Relaxed structures: amorphous SiO2/HfO2 with an oxide layer of 75% Y and 25% Ca

Each slab has the added oxide between SiO2 below and HfO2 above. Learned potentials melted, quenched and relaxed it. DFT then relaxed only its middle, for up to 12 steps.

A slab (Ca2Hf24O107Si24Y6), relaxed in r2SCAN:
163
Lattice="10.5 0 0 0 10.5 0 0 0 29" pbc="T T F"
O 7.487 4.775 5.13
O 4.785 4.361 5.239
O 6.222 2.207 5.402
O 2.153 3.563 5.599
O 9.976 4.324 5.563
O 9.567 6.902 5.595
Si 6.265 3.812 5.688
O 1.538 8.068 5.815
O 0.274 1.742 5.889
Si 8.825 5.439 5.893
O 9.984 9.557 5.984
O 6.051 10.086 5.962
O 8.296 1.01 6.056
Si 0.625 3.317 6.133
Si 3.409 4.463 6.122
O 2.889 5.972 6.144
O 4.306 8.141 6.219
Si 10.488 8.053 6.333
Si 6.728 1.001 6.386
Si 9.77 0.587 6.476
Si 2.859 7.511 6.583
Si 5.507 8.925 6.965
O 6.395 3.799 7.309
O 8.242 5.737 7.379
O 6.797 7.999 7.403
O 0.604 3.731 7.687
O 3.838 4.085 7.656
O 6.477 1.127 8.014
O 0.049 7.833 7.985
O 9.853 0.628 8.083
Si 7.15 6.618 8.196
O 2.609 7.785 8.167
Si 5.287 4.387 8.318
O 4.895 9.647 8.284
O 5.663 5.964 8.384
Si 1.303 8.295 8.922
Si 5.935 0.086 9.119
O 1.407 9.889 9.085
Si 0.37 0.614 9.347
Si 0.51 3.471 9.288
O 1.2 1.997 9.399
O 7.643 7.039 9.665
O 9.403 3.481 9.772
O 5.316 3.683 9.78
O 7.117 9.682 9.788
O 5.244 1.001 10.25
O 1.232 4.436 10.335
O 1.225 7.612 10.387
Si 7.754 8.396 10.52
O 10.14 0.477 10.741
Si 5.684 2.477 10.79
O 9.319 8.497 10.884
O 7.295 2.467 11.039
Si 8.584 3.449 11.18
Si 0.144 7.873 11.54
O 8.148 4.909 11.802
O 7.035 8.224 11.983
O 5.08 2.553 12.279
O 9.513 2.864 12.378
Y 0.834 4.349 12.398
O 10.354 6.528 12.378
O 0.714 8.998 12.61
Y 10.409 0.84 12.732
O 1.529 2.361 12.99
O 8.306 10.463 13.05
Si 7.477 9.104 13.307
O 2.807 4.952 13.353
Hf 8.58 6.017 13.403
Ca 6.648 1.448 13.686
Y 3.466 2.698 13.694
O 2.716 7.657 13.684
Si 1.593 8.816 14.003
O 8.39 7.987 14.12
O 6.198 9.624 14.138
Si 3.233 6.222 14.234
O 1.916 10.352 14.377
O 4.823 6.396 14.497
O 9.897 5.081 14.551
O 7.224 5.339 14.716
O 4.625 1.228 15.07
O 5.024 3.837 15.069
O 0.664 8.162 15.142
Si 5.735 5.292 15.296
O 9.684 0.462 15.646
O 2.379 3.012 15.759
O 2.597 5.818 15.778
Y 5.034 9.456 15.958
O 7.016 2.112 16.066
Y 1.222 1.059 16.157
Y 9.144 8.779 16.177
O 3.201 8.49 16.334
Hf 9.813 4.928 16.54
Hf 5.119 2.418 16.583
O 10.111 2.896 16.573
Si 2.486 4.363 16.629
O 6.87 8.125 16.627
O 5.696 5.504 16.892
O 10.094 6.86 16.948
Hf 8.65 1.599 17.02
Hf 1.594 7.596 16.958
O 0.614 9.358 17.44
O 1.199 4.764 17.531
O 4.58 0.566 17.563
O 3.739 4.001 17.605
O 8.234 10.251 17.741
O 8.188 5.04 17.786
Hf 6.798 6.771 18.001
O 1.403 1.176 18.385
O 5.762 2.626 18.715
O 8.792 2.325 18.928
O 5.17 7.622 18.92
O 2.133 7.951 18.963
O 8.138 7.744 19.151
Hf 1.233 9.927 19.233
Hf 4.656 0.982 19.465
Ca 1.067 3.217 19.471
Hf 4.545 4.112 19.512
Hf 8.22 4.054 19.582
Hf 8.114 9.587 19.59
O 3.41 2.522 19.892
O 6.38 5.058 20.022
O 9.909 4.802 20.117
O 3.265 5.629 20.095
Hf 3.739 7.694 20.096
O 3.168 10.097 20.086
O 9.958 10.226 20.118
O 6.347 10.483 20.119
O 8.192 3.801 21.75
O 1.195 3.802 21.752
O 4.697 3.799 21.751
O 8.194 9.05 21.753
O 1.199 9.052 21.756
O 4.693 9.05 21.75
O 1.195 1.08 21.948
O 4.693 1.078 21.949
O 8.194 1.077 21.947
O 1.195 6.33 21.947
O 4.695 6.327 21.945
O 8.195 6.329 21.947
Hf 2.945 5.215 22.233
Hf 6.444 5.215 22.233
Hf 9.944 5.217 22.234
Hf 2.943 10.465 22.238
Hf 6.442 10.465 22.235
Hf 9.944 10.467 22.238
Hf 1.194 2.553 23.337
Hf 4.694 2.553 23.338
Hf 8.193 2.553 23.335
Hf 1.196 7.801 23.339
Hf 4.695 7.802 23.335
Hf 8.195 7.802 23.338
O 2.946 3.848 23.709
O 6.444 3.849 23.711
O 9.941 3.849 23.708
O 2.948 9.097 23.715
O 6.442 9.098 23.709
O 9.944 9.098 23.713
O 2.942 1.406 23.764
O 6.444 1.407 23.759
O 9.944 1.408 23.762
O 2.946 6.654 23.76
O 6.445 6.656 23.759
O 9.946 6.656 23.761

A slab (Ca2Hf24O107Si24Y6), relaxed in r2SCAN:
163
Lattice="10.5 0 0 0 10.5 0 0 0 29" pbc="T T F"
O 8.751 1.072 5.337
O 0.899 1.515 5.454
O 9.747 3.645 5.544
O 7.981 8.925 5.614
O 6.188 0.344 5.814
O 9.071 6.394 5.821
O 3.649 1.097 5.869
Si 9.928 2.061 5.925
Si 7.746 10.481 6.054
O 7.373 4.471 6.193
Si 8.949 4.845 6.326
Si 2.13 1.106 6.452
Si 8.864 7.868 6.496
O 10.311 8.581 6.575
Si 5.07 1.144 6.667
O 5.533 2.681 6.833
O 1.906 10.106 7.029
Si 6.373 3.944 7.344
O 9.815 1.931 7.553
O 2.064 2.247 7.585
O 8.029 0.079 7.66
O 5.334 5.141 7.685
Si 0.784 9.171 7.712
O 9.45 4.824 7.883
O 8.181 7.773 7.981
O 4.922 0.519 8.167
O 1.421 7.861 8.398
Si 9.256 0.728 8.492
O 7.304 3.575 8.637
O 10.433 10.126 8.724
O 3.167 4.187 8.834
Si 2.384 2.801 9.049
Si 4.35 5.271 8.953
O 3.718 6.763 9.033
Si 8.502 4.509 9.18
O 3.254 9.425 9.359
Si 4.091 0.293 9.517
Si 8.328 7.392 9.544
Si 2.673 7.914 9.513
O 7.83 5.883 9.685
O 3.233 1.642 9.812
O 0.986 2.869 9.817
O 8.745 1.147 9.936
O 9.814 7.653 10.216
O 5.199 5.146 10.301
O 9.254 3.931 10.465
O 5.1 0.123 10.755
O 7.602 8.204 10.83
Si 0.071 3.243 11.07
O 2.381 7.763 11.116
Si 8.992 0.847 11.499
Si 9.173 8.282 11.601
O 6.212 3.273 11.655
Si 5.198 4.543 11.793
O 9.519 9.852 11.841
O 10.106 1.948 11.97
O 0.927 4.25 11.976
O 3.663 4.05 12.07
O 7.584 1.052 12.234
Si 4.773 10.446 12.333
O 3.261 9.897 12.543
Si 2.743 8.303 12.669
Si 6.509 2.166 12.76
Si 2.269 4.025 12.9
O 5.8 5.527 12.898
O 9.076 7.34 12.874
O 5.021 1.437 13.03
Y 6.487 7.586 12.975
O 5.902 9.578 13.008
O 4.029 7.509 13.296
O 1.429 8.253 13.605
O 2.119 2.685 13.761
O 2.175 5.281 13.883
O 7.132 2.583 14.148
Y 0.171 6.202 14.417
O 9.714 4.294 14.819
O 7.422 8.543 14.802
Ca 7.324 0.273 14.954
Y 3.933 5.999 15.013
Y 3.914 2.122 15.139
Y 0.286 2.459 15.173
O 4.92 4.043 15.2
Y 7.141 4.145 15.606
O 6.186 6.448 15.71
O 9.288 1.056 15.762
Ca 1.414 9.226 15.763
O 5.489 0.937 15.906
O 2.068 0.995 15.873
O 8.908 6.669 15.919
O 2 6.804 15.911
Si 7.483 7.448 15.922
O 7.364 2.633 17.371
O 0.411 2.541 17.465
O 3.824 2.491 17.494
O 7.321 7.848 17.503
O 3.908 5.262 17.61
O 3.972 7.728 17.612
O 0.353 7.806 17.631
O 7.41 0.03 17.672
O 0.389 5.264 17.74
O 7.397 5.261 17.738
O 0.405 10.44 17.705
Hf 9.146 1.223 17.791
O 3.833 10.467 17.815
Hf 2.135 1.223 17.945
Hf 5.598 1.205 17.863
Hf 2.13 6.552 17.926
Hf 9.264 6.487 18.042
Hf 5.586 6.511 18.07
Hf 3.857 3.843 19.13
Hf 0.396 3.828 19.174
Hf 7.394 3.805 19.173
Hf 0.37 9.122 19.233
Hf 3.9 9.078 19.219
Hf 7.397 9.191 19.22
O 5.631 2.729 19.311
O 9.125 2.691 19.287
O 2.124 2.71 19.387
O 9.069 7.946 19.424
O 2.144 7.978 19.39
O 5.706 7.944 19.465
O 2.167 5.218 19.614
O 5.591 5.231 19.639
O 5.671 10.469 19.627
O 9.133 10.484 19.613
O 9.147 5.201 19.659
O 2.084 10.476 19.67
O 0.388 4.075 21.321
O 3.88 4.068 21.318
O 7.382 4.069 21.316
O 0.381 9.325 21.316
O 3.882 9.32 21.314
O 7.386 9.318 21.314
O 3.883 1.346 21.511
O 7.385 1.345 21.51
O 0.384 1.353 21.507
O 0.385 6.601 21.51
O 3.883 6.594 21.513
O 7.385 6.595 21.511
Hf 2.131 0.234 21.796
Hf 5.633 0.232 21.798
Hf 9.135 0.233 21.8
Hf 2.133 5.482 21.805
Hf 5.633 5.481 21.802
Hf 9.136 5.484 21.8
Hf 0.385 2.818 22.902
Hf 3.883 2.817 22.902
Hf 7.384 2.817 22.9
Hf 0.385 8.071 22.9
Hf 3.884 8.068 22.898
Hf 7.385 8.068 22.899
O 2.132 1.669 23.326
O 5.634 1.669 23.324
O 9.136 1.669 23.328
O 2.134 4.112 23.281
O 5.632 4.11 23.274
O 9.131 4.111 23.272
O 2.134 6.922 23.328
O 5.634 6.92 23.325
O 9.135 6.92 23.327
O 2.132 9.363 23.269
O 5.633 9.361 23.271
O 9.132 9.361 23.275

A slab (Ca2Hf24O107Si24Y6), relaxed in r2SCAN:
163
Lattice="10.5 0 0 0 10.5 0 0 0 30" pbc="T T F"
O 8.5 3.417 5.367
O 6.526 1.433 5.886
Si 7.221 2.867 6.287
O 3.839 0.305 6.455
O 5.876 3.805 6.5
Si 9.366 3.855 6.757
Si 5.399 0.698 6.852
O 9.153 5.465 6.909
O 0.466 3.497 6.977
O 6.089 9.77 7.12
O 1.533 9.385 7.307
Si 2.679 0.043 7.603
O 8.234 2.994 7.639
O 3.312 3.668 7.6
O 7.688 7.738 7.697
O 1.906 1.447 7.835
Si 4.943 3.433 7.811
Si 1.785 3.06 7.902
O 5.182 1.82 8.042
Si 8.811 6.591 8.03
O 10.291 7.312 8.222
Si 6.584 8.789 8.287
Si 1.046 8.331 8.485
O 2.461 7.602 8.929
O 5.242 8.067 8.91
O 3.459 9.999 8.949
O 5.672 4.279 8.99
O 8.081 5.749 9.227
O 7.314 9.8 9.336
O 1.367 3.552 9.398
Si 3.756 8.474 9.481
O 0.505 9.265 9.699
Si 7.023 4.66 9.826
O 8.001 3.46 10.201
O 10.046 1.845 10.271
O 2.041 1.057 10.446
Si 1.077 2.349 10.54
O 9.468 7.309 10.704
Si 7.607 10.081 10.924
Si 8.685 2.287 11.029
Si 10.182 8.667 10.995
O 3.611 9.055 11.024
O 7.526 1.174 11.167
Si 3.093 0.15 11.329
O 6.583 5.184 11.322
O 9.126 9.824 11.419
O 4.221 1.273 11.669
O 6.626 9.244 11.907
O 1.185 3.001 12.021
Ca 8.924 5.862 12.125
O 0.6 8.472 12.329
O 9.155 2.895 12.462
O 5.797 2.959 12.713
O 2.324 10.428 12.724
Si 6.265 4.498 12.809
Si 4.553 1.958 13.118
Si 0.085 3.291 13.208
O 5.114 5.426 13.446
Si 6.743 8.588 13.404
Si 1.558 9.193 13.408
O 0.145 4.888 13.543
O 7.88 7.472 13.532
O 7.586 4.674 13.698
O 5.253 8.045 13.847
O 4.863 0.575 13.983
O 2.509 8.045 14.025
O 3.601 2.818 14.091
O 0.16 2.386 14.536
O 7.118 9.859 14.46
Si 5.034 6.591 14.601
O 0.918 9.838 14.728
Y 1.508 6.244 14.831
Ca 9.42 0.171 14.926
Si 5.949 0.321 15.136
Y 8.081 5.989 15.326
O 3.667 6.067 15.316
O 6.515 1.767 15.525
O 10.048 6.87 15.594
O 6.136 6.59 15.755
Y 3.843 3.89 15.924
Y 2.963 9.36 15.978
O 5.255 10.111 16.429
O 1.794 4.626 16.552
Y 0.196 2.913 16.656
O 8.8 4.278 16.687
O 1.59 7.801 16.691
O 9.512 9.164 16.689
O 8.934 1.528 16.774
Si 10.462 7.873 16.824
O 2.464 0.606 17.021
Hf 7.362 2.81 16.985
O 5.739 4.125 16.959
O 10.179 6.958 18.206
O 3.542 3.753 18.417
O 3.706 9.082 18.433
O 0.506 1.57 18.453
O 3.883 6.283 18.485
O 7.259 6.386 18.503
O 7.207 9.173 18.55
Hf 5.482 10.207 18.532
Y 9.085 10.495 18.457
O 6.809 1.417 18.601
Hf 2.113 5.214 18.593
O 0.228 4.203 18.676
O 7.454 3.905 18.795
Hf 5.592 5.219 18.78
O 0.509 9.425 18.769
Hf 2.112 0.179 18.918
Hf 8.985 5.341 18.923
O 4.186 1.059 19.32
O 1.87 6.755 19.935
Hf 3.728 7.804 20.04
Hf 0.282 2.683 20.127
Hf 7.273 7.872 20.09
Hf 0.227 8.009 20.131
O 9.08 1.496 20.214
Hf 7.453 2.571 20.238
Hf 3.631 2.739 20.17
O 5.526 6.693 20.322
O 9.033 6.677 20.41
O 1.969 1.553 20.47
O 5.481 3.79 20.456
O 2.039 4.108 20.512
O 5.488 9.27 20.479
O 9.028 4.001 20.631
O 2.146 9.209 20.631
O 8.99 9.207 20.561
O 3.77 2.844 22.247
O 7.267 2.848 22.249
O 0.273 2.852 22.245
O 0.271 8.101 22.246
O 3.772 8.096 22.238
O 7.272 8.099 22.242
O 0.273 0.128 22.432
O 3.773 0.122 22.44
O 7.274 0.127 22.435
O 0.27 5.378 22.443
O 3.771 5.37 22.434
O 7.273 5.374 22.436
Hf 2.018 4.259 22.729
Hf 5.521 4.255 22.728
Hf 9.022 4.262 22.73
Hf 2.022 9.51 22.724
Hf 5.523 9.509 22.724
Hf 9.023 9.511 22.724
Hf 0.274 1.595 23.826
Hf 3.772 1.593 23.831
Hf 7.273 1.593 23.83
Hf 0.272 6.848 23.831
Hf 3.773 6.843 23.821
Hf 7.273 6.846 23.825
O 2.018 2.887 24.203
O 5.518 2.888 24.207
O 9.024 2.886 24.2
O 5.522 5.697 24.248
O 2.024 8.138 24.197
O 5.521 8.138 24.196
O 9.021 8.14 24.198
O 2.021 0.445 24.253
O 5.525 0.446 24.252
O 9.023 0.445 24.253
O 2.024 5.697 24.254
O 9.02 5.698 24.259

A slab (Ca2Hf24O107Si24Y6), relaxed in r2SCAN:
163
Lattice="10.5 0 0 0 10.5 0 0 0 29" pbc="T T F"
O 1.021 2.878 5.402
O 8.848 3.365 5.382
O 9.662 0.844 5.533
O 8.934 8.699 5.53
O 3.728 3.622 5.568
O 1.872 5.429 5.589
O 8.555 5.945 5.612
O 5.6 1.878 5.87
Si 10.038 2.383 5.922
O 6.349 4.383 5.864
Si 2.183 3.877 5.998
Si 7.954 4.515 6.128
O 3.03 7.819 6.216
Si 5.149 3.364 6.316
Si 9.135 7.288 6.331
Si 8.817 10.15 6.264
O 4.617 9.996 6.385
O 7.244 10.468 6.381
Si 1.817 6.752 6.544
O 0.26 7.228 6.509
Si 5.798 0.552 6.761
Si 4.233 8.568 7.051
O 5.679 7.827 7.246
O 10.024 2.492 7.55
O 2.139 3.711 7.619
O 8.171 4.303 7.744
O 8.223 7.359 7.69
O 9.385 9.998 7.766
O 4.959 3.397 7.944
O 2.187 6.271 8.056
O 5.723 0.973 8.343
Si 6.803 7.678 8.415
Si 9.48 3.697 8.492
O 0.044 4.913 8.595
O 3.749 8.803 8.565
O 1.15 9.013 8.563
Si 1.66 4.864 8.651
Si 10.202 9.527 9.047
Si 5.369 2.375 9.129
O 6.97 9.055 9.189
O 6.394 6.48 9.412
Si 2.436 8.882 9.557
O 10.448 0.48 9.752
O 6.636 2.955 9.963
O 9.206 3.218 10.002
O 2.457 4.52 9.994
O 9.619 8.454 10.091
O 4.29 1.933 10.209
O 2.147 7.614 10.62
O 2.387 10.299 10.556
Si 7.92 2.83 10.937
Si 0.954 0.735 10.954
Si 6.414 6.621 11.031
Y 6.684 10.045 10.969
O 1.518 2.299 11.073
Si 2.235 3.81 11.417
O 7.999 1.307 11.462
O 8.043 6.719 11.453
O 5.771 8.038 11.519
Si 9.088 7.96 11.555
O 5.685 5.385 11.689
Si 1.483 6.856 11.918
Hf 3.595 1.246 11.976
O 1.351 5.145 12.06
O 10.416 7.204 12.221
O 0.457 0.215 12.335
O 3.424 3.322 12.343
O 8.031 3.757 12.276
O 8.422 9.208 12.328
O 5.012 10.499 12.298
O 2.354 7.381 13.185
Y 9.086 0.741 13.398
Y 9.749 4.528 13.38
Y 4.845 8.344 13.517
Y 6.131 4.715 13.622
O 2.815 0.95 13.801
O 0.123 2.699 13.825
O 5.926 6.727 14.271
O 7.507 1.093 14.868
O 4.435 4.377 14.868
O 8.224 4.722 14.891
Si 2.044 7.23 14.852
Hf 1.464 1.654 14.963
O 10.441 0.33 15.084
O 1.983 5.623 15.072
O 5.295 9.695 15.168
O 3.421 7.932 15.345
O 0.766 8.042 15.357
Si 3.111 4.552 15.76
O 2.253 3.18 16.001
Hf 6.733 0.097 16.275
Si 8.29 5.072 16.495
Ca 5.55 6.354 16.451
Hf 10.362 9.475 16.54
Hf 3.838 9.534 16.638
O 7.993 6.643 16.691
O 8.371 9.411 16.668
O 2.062 0.23 16.777
O 3.619 5.247 17.126
O 4.799 0.735 17.196
O 9.648 4.534 17.183
O 7.027 4.401 17.33
O 5.558 8.586 17.535
O 10.25 0.67 17.874
O 2.929 8.261 18.032
O 10.376 8.188 18.145
O 7.092 0.977 18.189
Y 8.13 7.846 18.462
Hf 1.679 1.038 18.71
Ca 2.864 4.426 18.975
Hf 8.806 1.042 19.119
Hf 5.136 1.208 19.142
O 0.837 2.866 19.095
Hf 10.153 4.469 19.114
O 6.091 6.471 19.072
O 0.986 5.865 19.201
Hf 4.643 7.917 19.24
O 3.321 2.114 19.325
Hf 6.853 4.602 19.321
Hf 1.421 7.861 19.346
O 5.737 3.052 19.487
O 8.609 5.904 19.638
O 8.549 3.039 19.687
O 1.479 9.886 19.709
O 4.284 9.871 19.698
O 3.33 6.521 19.824
O 8.479 9.732 19.763
O 10.074 1.04 21.344
O 10.074 4.535 21.348
O 10.075 8.04 21.346
O 4.827 1.042 21.363
O 4.825 4.541 21.363
O 4.827 8.037 21.362
O 7.546 1.036 21.547
O 7.545 4.537 21.541
O 7.546 8.036 21.538
O 2.299 1.039 21.55
O 2.3 4.535 21.553
O 2.301 8.04 21.552
Hf 3.417 2.787 21.849
Hf 8.663 2.787 21.826
Hf 3.418 6.288 21.846
Hf 8.665 6.286 21.825
Hf 3.415 9.789 21.845
Hf 8.663 9.786 21.825
Hf 0.822 1.036 22.934
Hf 6.082 1.035 22.945
Hf 0.826 4.534 22.936
Hf 6.082 4.536 22.942
Hf 0.826 8.037 22.933
Hf 6.083 8.034 22.94
O 4.787 2.79 23.322
O 10.032 2.786 23.3
O 4.786 6.288 23.322
O 10.033 6.287 23.3
O 4.786 9.789 23.317
O 10.03 9.792 23.299
O 1.974 2.784 23.37
O 7.23 2.787 23.358
O 1.972 6.287 23.362
O 7.231 6.286 23.356
O 1.971 9.787 23.366
O 7.23 9.781 23.359

A slab (Ca2Hf24O107Si24Y6), relaxed in r2SCAN:
163
Lattice="10.5 0 0 0 10.5 0 0 0 29" pbc="T T F"
O 0.058 4.29 5.067
O 0.013 8.662 5.059
O 8.322 10.027 5.138
O 9.067 2.102 5.176
O 1.52 6.485 5.31
O 8.272 7.332 5.333
O 2.605 4.09 5.432
O 2.578 8.879 5.399
O 6.614 1.457 5.457
O 8.034 4.657 5.529
Si 9.26 3.594 5.736
Si 9.034 8.709 5.708
Si 8.101 0.973 5.812
Si 1.323 4.971 5.807
Si 1.286 8.006 5.787
O 4.821 10.1 5.822
O 4.25 2.17 5.916
O 4.728 7.453 5.953
Si 3.943 8.838 6.249
Si 5.319 1.043 6.312
Si 3.852 3.66 6.344
O 4.949 4.838 6.255
Si 8.076 6.075 6.336
Si 5.199 6.271 6.959
O 6.773 6.34 7.22
O 9.126 8.83 7.333
O 8.233 0.871 7.434
O 9.481 3.463 7.353
O 1.112 4.947 7.435
O 9.29 6.03 7.418
O 1.049 8.034 7.4
O 3.565 8.89 7.828
O 5.707 0.946 7.902
O 3.523 3.583 7.904
Si 10.117 4.784 8.057
Si 10.39 8.672 8.336
O 4.507 6.543 8.406
O 0.477 10.117 8.645
Si 7.152 0.854 8.653
O 1.491 1.993 8.681
Si 4.049 8.039 9.095
Si 2.819 2.799 9.171
O 5.926 4.478 9.261
O 7.308 2.24 9.495
O 10.045 4.902 9.617
O 10.139 7.789 9.629
Si 0.832 0.798 9.663
O 7.609 10.303 9.831
O 3.931 1.798 9.866
O 5.208 8.697 9.912
O 2.89 7.418 10.13
Si 6.701 3.519 10.237
O 9.874 1.165 10.311
O 2.507 3.896 10.34
Y 4.259 5.278 10.264
O 1.751 0.328 10.877
Si 8.72 0.26 10.995
Si 9.311 4.93 11.045
O 7.822 4.333 11.084
Si 9.989 7.878 11.225
Si 4.489 1.857 11.397
O 5.597 3.072 11.409
O 9.266 6.474 11.614
O 9.197 9.259 11.577
O 5.201 6.476 11.711
Si 2.521 7.505 11.76
O 10.184 3.874 11.859
O 5.231 0.514 11.986
O 0.952 7.94 11.952
Y 5.687 8.587 12.002
O 8.159 1.121 12.23
O 2.737 5.979 12.363
O 3.331 2.22 12.472
O 3.435 8.582 12.533
Y 1.721 3.868 12.609
Y 2.151 0.399 12.993
O 0.809 2.02 13.538
Hf 6.552 0.908 13.625
Y 9.385 2.943 13.712
Hf 4.621 6.099 13.697
O 6.062 7.41 13.925
O 0.189 4.948 14.049
O 7.21 9.642 14.03
O 5.267 4.414 14.213
O 7.451 2.366 14.525
O 5.087 1.013 14.98
O 8.838 6.867 14.988
O 2.342 10.097 15.061
Si 9.924 5.666 15.286
O 3.48 6.505 15.297
Hf 7.32 8.129 15.372
Ca 1.765 7.887 15.646
O 9.009 4.291 15.724
Y 5.844 3.223 15.886
Hf 3.525 0.636 16.265
O 3.78 2.707 16.382
O 0.43 6.189 16.404
O 5.758 7.614 16.515
O 7.71 9.2 17.148
Hf 4.134 6.273 17.242
Si 8.825 3.832 17.294
O 7.635 2.734 17.354
O 5.746 4.948 17.448
O 4.474 10.021 17.528
O 2.758 7.841 17.623
O 2.09 1.405 17.673
O 10.202 3.243 17.874
O 2.906 4.882 17.957
O 8.547 5.201 18.107
Hf 5.852 8.748 18.218
Hf 3.348 2.986 18.305
Ca 0.614 5.422 18.564
O 9.114 0.691 18.673
O 10.468 8.303 18.741
O 5.133 2.195 18.767
Hf 0.445 1.597 18.893
O 5.07 7 18.945
O 7.507 7.58 19.044
Hf 7.096 1.736 19.089
Hf 6.846 5.703 19.059
Hf 8.749 9.154 19.072
Hf 1.947 8.484 19.294
O 6.619 10.254 19.483
O 1.744 3.101 19.682
O 1.221 10.391 19.66
O 6.951 3.755 19.888
O 1.746 6.704 20.056
O 7.884 1.357 20.936
O 0.033 1.667 21.027
O 2.958 9.19 21.03
O 10.403 4.936 21.166
O 8.064 5.991 21.285
O 8.236 8.822 21.341
O 4.647 5.205 21.402
O 5.551 8.579 21.483
Hf 1.155 3.374 21.647
Hf 1.44 0.029 21.683
Hf 6.139 3.687 21.668
O 5.444 1.765 21.823
Hf 6.581 10.425 21.75
Hf 1.047 6.636 21.904
O 0.589 8.604 22.019
O 2.467 1.925 22.174
Hf 6.718 7.108 22.43
Hf 9.138 1.61 22.593
O 7.772 3.105 22.715
O 2.083 4.831 22.653
Hf 8.927 4.918 22.81
Hf 3.926 8.745 22.886
O 6.649 5.181 23.117
O 2.63 7.158 23.112
Hf 9.311 8.889 23.052
O 10.459 0.16 23.203
O 10.235 3.298 23.236
Hf 3.937 5.418 23.216
O 7.961 0.066 23.259
Hf 4.053 1.515 23.256
O 10.01 6.578 23.296
O 2.732 10.307 23.416
O 5.245 10.326 23.376
O 5.015 7.131 23.649
O 4.384 3.465 23.731
O 7.777 7.866 23.823

A slab (Ca2Hf24O107Si24Y6), relaxed in r2SCAN:
163
Lattice="10.5 0 0 0 10.5 0 0 0 29" pbc="T T F"
O 4.976 3.59 5.33
O 7.311 4.863 5.381
O 5.118 6.359 5.39
O 6.064 8.851 5.442
O 5.819 0.955 5.531
O 8.697 2.614 5.636
O 8.28 0.032 5.662
O 0.345 1.408 5.708
O 3.318 1.573 5.808
Si 5.746 4.946 5.846
O 3.46 8.271 6.045
Si 4.845 2.131 6.081
O 9.864 5.05 6.139
Si 5.002 7.804 6.119
Si 6.719 10.214 6.066
Si 9.296 1.217 6.212
Si 8.514 4.124 6.193
Si 1.825 1.175 6.386
O 1.703 10.051 6.391
O 1.164 7.209 6.597
Si 2.095 8.552 6.871
Si 0.31 5.913 7.171
O 5.679 4.941 7.479
O 5.481 2.404 7.592
O 1.847 2.175 7.674
O 7.958 3.794 7.69
O 5.318 7.782 7.719
O 6.62 9.999 7.704
O 9.252 0.925 7.841
O 1.253 4.799 7.903
Si 6.4 3.652 8.163
O 9.771 6.56 8.196
O 2.117 8.838 8.47
Si 1.799 3.466 8.652
Si 5.643 9.071 8.653
O 8.858 8.914 8.87
O 4.357 10.012 8.971
Si 8.989 0.037 9.14
O 3.147 3.336 9.532
Si 9.503 7.516 9.486
Si 2.881 9.778 9.568
O 0.549 3.178 9.686
O 6.43 3.606 9.774
O 2.337 0.762 9.931
O 7.644 0.469 9.982
O 6.332 8.696 10.076
O 10.178 0.116 10.247
O 8.718 6.523 10.512
O 0.129 8.101 10.546
Si 2.969 2.103 10.631
O 2.959 8.942 10.908
Si 7.124 9.785 10.981
O 4.418 1.65 11.133
Si 0.427 3.198 11.309
Si 6.548 3.767 11.38
Si 10.138 9.423 11.374
O 0.116 4.824 11.683
O 8.48 9.267 11.744
O 1.964 2.726 11.765
O 7.868 4.557 11.829
Si 9.109 5.585 11.8
O 4.218 6.85 11.815
O 5.174 4.433 11.918
O 9.815 2.401 12.062
O 6.667 2.343 12.199
Si 3.237 8.063 12.214
O 6.186 10.37 12.166
Si 5.397 1.31 12.364
Si 4.658 5.66 12.847
O 1.823 7.563 12.813
O 0.225 9.887 12.774
Ca 8.864 0.922 13.189
O 9.311 6.267 13.244
O 3.744 9.036 13.411
O 4.626 1.336 13.734
O 3.364 5.339 13.823
Y 1.026 5.826 13.846
O 5.81 6.173 13.842
Y 1.637 9.224 14.369
Ca 7.802 6.427 14.979
O 9.768 1.408 15.139
O 0.716 7.463 15.33
Y 4.76 9.605 15.298
O 0.694 4.271 15.426
Y 4.239 2.364 15.616
O 2.716 0.389 15.692
Y 4.499 6.279 15.682
Hf 9.619 3.181 15.814
O 5.964 0.846 15.892
O 6.169 7.926 15.876
O 5.248 4.241 15.958
O 7.943 4.227 15.984
O 3.13 8.153 16.013
Hf 1.529 7.58 17.197
Y 1.365 0.892 17.319
O 2.868 5.788 17.317
O 8.201 6.677 17.294
O 2.696 2.767 17.357
Hf 6.554 4.131 17.528
O 0.496 9.356 17.542
O 0.021 2.781 17.568
O 5.271 2.47 17.705
O 0.293 6.008 17.679
O 5.186 9.539 17.662
Hf 6.474 0.728 17.771
O 5.589 6.074 17.766
O 7.849 2.221 17.901
Hf 1.474 4.365 17.882
Hf 6.729 7.908 17.914
O 7.901 9.787 17.918
O 2.879 7.855 18.886
O 2.839 0.681 18.982
O 8.11 4.48 19.014
Hf 9.247 6.19 19.025
Hf 4.064 6.028 19.122
Hf 9.543 9.383 19.093
Hf 3.908 2.562 19.157
Hf 9.273 2.764 19.209
Hf 3.961 9.5 19.221
O 2.794 4.326 19.426
O 10.223 0.83 19.475
O 5.315 4.24 19.546
O 8.122 7.838 19.492
O 5.405 0.786 19.626
O 0.139 4.274 19.603
O 0.15 7.762 19.623
O 5.344 7.8 19.628
O 4.178 9.554 21.25
O 9.427 9.553 21.248
O 4.179 2.545 21.258
O 9.43 2.54 21.257
O 4.181 6.037 21.252
O 9.428 6.042 21.252
O 6.704 2.539 21.446
O 1.451 6.04 21.449
O 1.452 9.544 21.446
O 6.701 9.539 21.45
O 1.454 2.543 21.456
O 6.702 6.035 21.453
Hf 0.335 0.793 21.741
Hf 5.585 0.79 21.738
Hf 0.338 4.289 21.744
Hf 5.586 4.286 21.743
Hf 0.339 7.792 21.736
Hf 5.591 7.788 21.739
Hf 2.922 2.541 22.843
Hf 8.169 2.537 22.839
Hf 2.924 6.04 22.835
Hf 8.174 6.036 22.838
Hf 2.923 9.544 22.833
Hf 8.174 9.541 22.835
O 4.212 0.793 23.212
O 9.461 0.789 23.213
O 4.214 4.291 23.216
O 9.461 4.292 23.212
O 4.215 7.793 23.205
O 9.466 7.794 23.205
O 1.77 0.79 23.267
O 7.018 0.79 23.264
O 1.773 4.294 23.27
O 7.021 4.285 23.268
O 1.777 7.792 23.258
O 7.027 7.787 23.264
